Relaxed crystal structures

KFe2Se3 (Cmcm), relaxed in r2SCAN:
{"group": "Cmcm", "cell": {"a": 9.337, "b": 11.751, "c": 5.696}, "sites": [["K", "4c", 0, 0.1652, 0.25], ["Fe", "8e", 0.355, 0, 0], ["Se", "4c", 0, 0.6227, 0.25], ["Se", "8g", 0.2185, 0.8847, 0.25]]}

Fe3Se5S (P2/m), relaxed in r2SCAN:
{"group": "P2/m", "cell": {"a": 4.738, "b": 3.551, "c": 17.11, "beta": 89.18}, "sites": [["Fe", "1a", 0, 0, 0], ["Fe", "2n", 0.5194, 0.5, 0.1607], ["Fe", "2m", 0.0083, 0, 0.3314], ["Fe", "1h", 0.5, 0.5, 0.5], ["S", "2n", 0.7197, 0.5, 0.042], ["Se", "2m", 0.2288, 0, 0.1198], ["Se", "2m", 0.8037, 0, 0.2064], ["Se", "2n", 0.2992, 0.5, 0.2871], ["Se", "2n", 0.7192, 0.5, 0.3754], ["Se", "2m", 0.215, 0, 0.4559]]}

CoFeSe4 (P2/m), relaxed in r2SCAN:
{"group": "P2/m", "cell": {"a": 4.843, "b": 3.622, "c": 5.797, "beta": 89.53}, "sites": [["Fe", "1a", 0, 0, 0], ["Co", "1h", 0.5, 0.5, 0.5], ["Se", "2m", 0.2047, 0, 0.3697], ["Se", "2n", 0.7128, 0.5, 0.1253]]}

CoFeSe4 (P2/m), no spin, relaxed in r2SCAN:
{"group": "P2/m", "cell": {"a": 4.847, "b": 3.596, "c": 5.763, "beta": 89.98}, "sites": [["Fe", "1a", 0, 0, 0], ["Co", "1h", 0.5, 0.5, 0.5], ["Se", "2m", 0.2128, 0, 0.3691], ["Se", "2n", 0.7166, 0.5, 0.1299]]}

Fe3Se5S (Pmn21), relaxed in r2SCAN:
{"group": "Pmn2_1", "cell": {"a": 3.552, "b": 17.112, "c": 4.727}, "sites": [["Fe", "2a", 0, 0.9225, -0.0008], ["Fe", "2a", 0, 0.2468, -0.0002], ["Fe", "2a", 0, 0.5844, 0], ["S", "2a", 0, 0.0389, 0.214], ["Se", "2a", 0, 0.1216, 0.7941], ["Se", "2a", 0, 0.3715, 0.2127], ["Se", "2a", 0, 0.4598, 0.7872], ["Se", "2a", 0, 0.7091, 0.2126], ["Se", "2a", 0, 0.797, 0.7882]]}
